Relaxed crystal structures

LaTiOSe2 (C2/m), relaxed in r2SCAN:
{"group": "C2/m", "cell": {"a": 11.734, "b": 3.942, "c": 8.575, "beta": 90.54}, "sites": [["La", "4i", 0.2293, 0, 0.3005], ["Ti", "2a", 0, 0, 0], ["Ti", "2d", 0, 0.5, 0.5], ["O", "4i", 0.3392, 0, 0.5579], ["Se", "4i", 0.0516, 0, 0.7018], ["Se", "4i", 0.3584, 0, 0.9583]]}
